Relaxed structures: AgNbO3/NaSbO3 on La0.5Y0.5GaO3(001)

Each layer is strained to the substrate's lattice, and an alloy is one ordered cell. In a superlattice, the layers' middles were held while the interfaces relaxed.

Bulk AgNbO3, strained in its (001) plane, started from a⁻a⁻c⁺ tilts (AgNbO3), relaxed in r2SCAN:
{"group": "Pnma", "cell": {"a": 5.441, "b": 7.975, "c": 5.441}, "sites": [["Ag", "4c", 0.0097, 0.75, 0.5006], ["Nb", "4a", 0, 0, 0], ["O", "4c", 0.0104, 0.25, 0.0404], ["O", "8d", 0.1979, 0.0206, 0.6975]]}

Bulk AgNbO3, strained in its (001) plane, started from a⁻a⁻c⁻ tilts (AgNbO3), relaxed in r2SCAN:
{"group": "C2/c", "cell": {"a": 9.573, "b": 5.441, "c": 5.441, "beta": 123.54}, "sites": [["Ag", "4e", 0, 0.2455, 0.75], ["Nb", "4d", 0.25, 0.25, 0.5], ["O", "4e", 0, 0.2082, 0.25], ["O", "8f", 0.2291, 0.4491, 0.7804]]}

A superlattice of the two layers (11 Ag, 13 Na, 11 Nb, 72 O and 13 Sb atoms), relaxed in r2SCAN:
120
Lattice="5.441 0 0 0 5.441 0 0 0 46.8647" pbc="T T T"
Nb 0.002 0.009 0.026
Sb 2.719 2.725 0.025
O 3.812 1.1 0.253
O 4.336 3.815 0.252
O 0.284 0.066 2.008
Ag 5.407 2.617 2.003
O 2.41 2.8 1.991
Ag 2.738 5.356 2.01
O 3.831 1.118 3.806
O 4.343 3.834 3.808
Nb 2.693 2.624 3.99
Nb 0.038 5.343 3.991
O 1.067 1.656 4.192
O 1.667 4.378 4.19
Ag 2.76 0.028 5.992
O 2.947 2.661 5.975
Ag 5.407 2.75 5.991
O 5.215 5.384 5.987
O 1.075 1.644 7.811
O 1.646 4.364 7.811
Nb 0 0 7.975
Nb 2.72 2.72 7.975
O 3.795 1.077 8.139
O 4.366 3.797 8.139
O 0.22 0.057 9.969
Ag 0.003 2.668 9.969
O 2.501 2.777 9.969
Ag 2.717 5.388 9.969
O 3.795 1.077 11.798
O 4.366 3.797 11.798
Nb 0 0 11.962
Nb 2.72 2.72 11.962
O 1.075 1.644 12.127
O 1.646 4.364 12.127
Ag 2.724 0.053 13.956
O 2.94 2.664 13.956
Ag 5.438 2.773 13.956
O 5.221 5.384 13.956
O 1.058 1.66 15.763
O 1.661 4.381 15.778
Nb 2.69 2.636 15.944
Nb 0.018 5.355 15.955
O 3.814 1.104 16.123
O 4.344 3.822 16.132
O 0.247 0.083 17.941
Ag 0.005 2.643 17.935
O 2.459 2.774 17.943
Ag 2.709 5.388 17.939
O 4.375 3.787 19.683
O 3.779 1.054 19.754
Nb 5.397 0.087 19.934
Nb 2.734 2.825 19.921
O 1.148 1.555 20.159
O 1.62 4.321 20.153
Na 2.687 0.2 21.871
O 3.072 2.663 21.897
Ag 0.026 2.832 21.876
O 5.076 5.339 21.903
O 1.122 1.605 23.521
O 1.662 4.369 23.55
Sb 2.734 2.73 23.846
Sb 0.008 5.429 23.845
O 3.838 1.118 24.148
O 4.334 3.847 24.22
O 0.469 0.133 25.767
Na 5.412 2.514 25.774
O 2.255 2.83 25.765
Na 2.758 5.251 25.753
O 3.832 1.118 27.341
O 4.335 3.837 27.345
Sb 0.001 0 27.685
Sb 2.724 2.72 27.685
O 1.113 1.601 28.029
O 1.612 4.321 28.023
Na 2.682 0.201 29.601
O 3.197 2.596 29.603
Na 0.039 2.922 29.602
O 4.967 5.317 29.603
O 1.112 1.6 31.177
O 1.609 4.321 31.177
Sb 0 0 31.521
Sb 2.72 2.72 31.521
O 3.832 1.12 31.865
O 4.329 3.841 31.865
O 0.476 0.124 33.439
Na 5.402 2.519 33.439
O 2.244 2.845 33.439
Na 2.759 5.24 33.439
O 3.832 1.12 35.013
O 4.329 3.841 35.013
Sb 0 0 35.357
Sb 2.72 2.72 35.357
O 1.112 1.6 35.701
O 1.609 4.321 35.701
Na 2.682 0.201 37.275
O 3.197 2.596 37.275
Na 0.039 2.922 37.275
O 4.965 5.317 37.275
O 1.111 1.601 38.85
O 1.609 4.321 38.849
Sb 0 0 39.191
Sb 2.721 2.721 39.194
O 3.832 1.12 39.538
O 4.33 3.841 39.538
O 0.475 0.122 41.109
Na 5.403 2.521 41.115
O 2.247 2.847 41.112
Na 2.759 5.239 41.113
O 3.825 1.113 42.696
O 4.333 3.833 42.703
Sb 2.717 2.717 43.033
Sb 0.001 5.439 43.024
O 1.103 1.608 43.365
O 1.614 4.325 43.375
Na 2.708 0.171 44.969
O 3.165 2.605 44.954
Na 0.028 2.9 44.968
O 5.054 5.362 44.952
O 1.141 1.575 46.603
O 1.583 4.292 46.599
